Relaxed surfaces of ErBiTe3 (R3m)

Miller indices refer to the conventional cell with roughly a = 4.4 Å, c = 31.7 Å. A slab's termination, or an adsorbate's site, needn't be the most stable one. Unless it was free, the lattice is the bulk crystal's, which may come from another functional.

A (11-20) slab (4 Bi, 4 Er and 12 Te atoms), relaxed in r2SCAN+rVV10 with the first 10 atoms held:
20
Lattice="7.516 0 0 2.5053 10.4315 0 0 0 21.789" pbc="T T F"
Er 3.758 0.018 9.81
Te 1.253 1.61 9.81
Te 6.263 4.67 9.81
Bi 3.758 6.364 9.81
Te 8.769 8.557 9.81
Er 7.516 0.018 11.979
Te 5.011 1.61 11.979
Te 2.505 4.67 11.979
Bi 7.516 6.364 11.979
Te 5.011 8.557 11.979
Te 5.061 1.257 7.481
Te 2.537 4.791 7.69
Te 4.902 8.515 7.807
Bi 7.661 6.368 7.906
Er 2.559 10.36 7.883
Bi 3.903 6.368 13.883
Er 6.317 10.36 13.906
Te 8.66 8.515 13.982
Te 6.295 4.791 14.099
Te 1.303 1.257 14.308

A (11-20) slab (4 Bi, 4 Er and 12 Te atoms), relaxed in r2SCAN+rVV10 with the first 10 atoms held:
20
Lattice="7.516 0 0 2.5053 10.4315 0 0 0 21.789" pbc="T T F"
Te 5.061 1.257 6.231
Te 2.537 4.791 6.44
Te 4.902 8.515 6.557
Er 2.559 10.36 6.633
Bi 7.661 6.368 6.656
Er 3.758 0.018 8.56
Te 1.253 1.61 8.56
Te 6.263 4.67 8.56
Bi 3.758 6.364 8.56
Te 8.769 8.557 8.56
Te 5.031 1.753 10.665
Te 4.885 8.562 10.812
Er 7.553 0.168 11.003
Te 2.527 4.755 11.1
Bi 7.593 6.44 11.068
Er 3.779 0.066 12.587
Bi 3.952 6.5 12.882
Te 8.618 8.667 12.924
Te 6.294 4.859 13.113
Te 1.34 1.395 13.281

A (11-20) slab with CO added as an adsorbate (4 Bi, 1 C, 4 Er, 1 O and 12 Te atoms), relaxed in r2SCAN+rVV10 with the first 10 atoms held:
22
Lattice="7.516 0 0 2.5053 10.4315 0 0 0 21.789" pbc="T T F"
Te 5.061 1.257 6.231
Te 2.537 4.791 6.44
Te 4.902 8.515 6.557
Er 2.559 10.36 6.633
Bi 7.661 6.368 6.656
Er 3.758 0.018 8.56
Te 1.253 1.61 8.56
Te 6.263 4.67 8.56
Bi 3.758 6.364 8.56
Te 8.769 8.557 8.56
Te 5.044 1.763 10.663
Te 4.859 8.538 10.795
Er 0.041 0.161 11
Te 2.524 4.746 11.09
Bi 7.596 6.444 11.056
Er 3.788 0.071 12.582
Bi 3.944 6.503 12.871
Te 8.623 8.665 12.916
Te 6.304 4.884 13.117
Te 1.327 1.402 13.293
C 4.484 1.492 14.521
O 4.734 2.199 15.362
